Relaxed structures from a DFT study of Br on S's site in free-standing monolayer 1T-HfS2

They can include metastable forms and reference structures, such as a clean host or a free molecule. Learned potentials proposed many of the starting structures, and made any amorphous part.

A slab (BrHf36S71, net moment 1 μB), relaxed in rev-vdW-DF2:
108
Lattice="21.7761 0 0 -10.888 18.8586 0 0 0 19" pbc="T T F"
S 3.681 4.219 7.936
S 18.099 4.218 7.923
S 10.888 16.705 7.938
S 1.791 1.061 7.994
S 5.448 1.056 7.978
S 9.074 1.053 7.979
S 12.699 1.052 7.974
S 16.329 1.053 7.968
S 19.988 1.06 7.99
S 0.002 4.161 7.988
S 7.266 4.198 7.988
S 10.886 4.198 7.974
S 14.507 4.198 7.976
S -1.821 7.334 7.964
S 1.826 7.333 7.97
S 5.455 7.337 7.986
S 9.075 7.336 7.993
S 12.696 7.337 7.987
S 16.32 7.339 7.973
S -3.635 10.479 7.969
S 0.001 10.479 7.956
S 3.636 10.477 7.975
S 7.264 10.474 7.977
S 10.886 10.475 7.993
S 14.509 10.476 7.971
S -5.449 13.619 7.976
S -1.816 13.622 7.969
S 1.815 13.621 7.97
S 5.448 13.616 7.977
S 9.076 13.61 7.988
S 12.699 13.611 7.987
S -7.264 16.757 7.978
S -3.63 16.764 7.965
S -0.001 16.764 7.972
S 3.629 16.762 7.96
S 7.265 16.755 7.974
Hf 1.941 3.216 9.322
Hf 19.835 3.216 9.314
Hf 10.888 18.713 9.323
Hf 9.087 3.145 9.433
Hf 12.688 3.145 9.428
Hf 16.28 3.14 9.436
Hf -3.652 6.333 9.433
Hf 0 6.297 9.404
Hf 3.652 6.333 9.449
Hf 7.27 6.293 9.447
Hf 10.888 6.291 9.445
Hf 14.506 6.293 9.435
Hf -5.453 9.441 9.423
Hf -1.812 9.439 9.407
Hf 1.811 9.438 9.411
Hf 5.452 9.441 9.432
Hf 9.077 9.427 9.447
Hf 12.698 9.427 9.443
Hf -3.627 12.575 9.418
Hf 0 12.576 9.418
Hf 3.625 12.575 9.421
Hf 7.253 12.56 9.433
Hf 10.888 12.56 9.448
Hf 14.522 12.56 9.431
Hf -5.435 15.715 9.419
Hf -1.812 15.714 9.423
Hf 1.811 15.714 9.421
Hf 5.434 15.714 9.415
Hf -7.25 18.854 9.415
Hf -3.623 18.852 9.42
Hf 0 18.855 9.422
Hf 3.623 18.852 9.412
Hf 7.25 18.854 9.409
Hf 5.495 3.14 9.452
Hf -9.045 15.673 9.452
Hf 9.044 15.673 9.451
S 18.154 2.112 10.843
S -1.824 5.226 10.84
S 1.818 5.226 10.847
S 3.619 2.11 10.852
S 7.266 2.087 10.897
S 10.89 2.089 10.881
S 14.513 2.088 10.887
S 5.447 5.242 10.887
S 9.076 5.234 10.891
S 12.704 5.234 10.885
S 16.33 5.241 10.872
S -3.625 8.39 10.883
S -0.002 8.374 10.86
S 3.623 8.393 10.893
S 7.254 8.386 10.892
S 10.889 8.381 10.903
S 14.523 8.384 10.883
S -5.437 11.526 10.877
S -1.814 11.522 10.866
S 1.811 11.523 10.868
S 5.436 11.529 10.882
S 9.067 11.526 10.893
S 12.709 11.524 10.89
S -7.247 14.665 10.896
S -3.629 14.668 10.871
S 0 14.667 10.877
S 3.628 14.67 10.871
S 7.246 14.667 10.896
S 10.887 14.664 10.888
S -9.091 17.813 10.853
S -5.451 17.815 10.871
S -1.815 17.809 10.873
S 1.818 17.81 10.87
S 5.45 17.817 10.865
S 9.088 17.814 10.851
Br -0.003 2.098 11.077
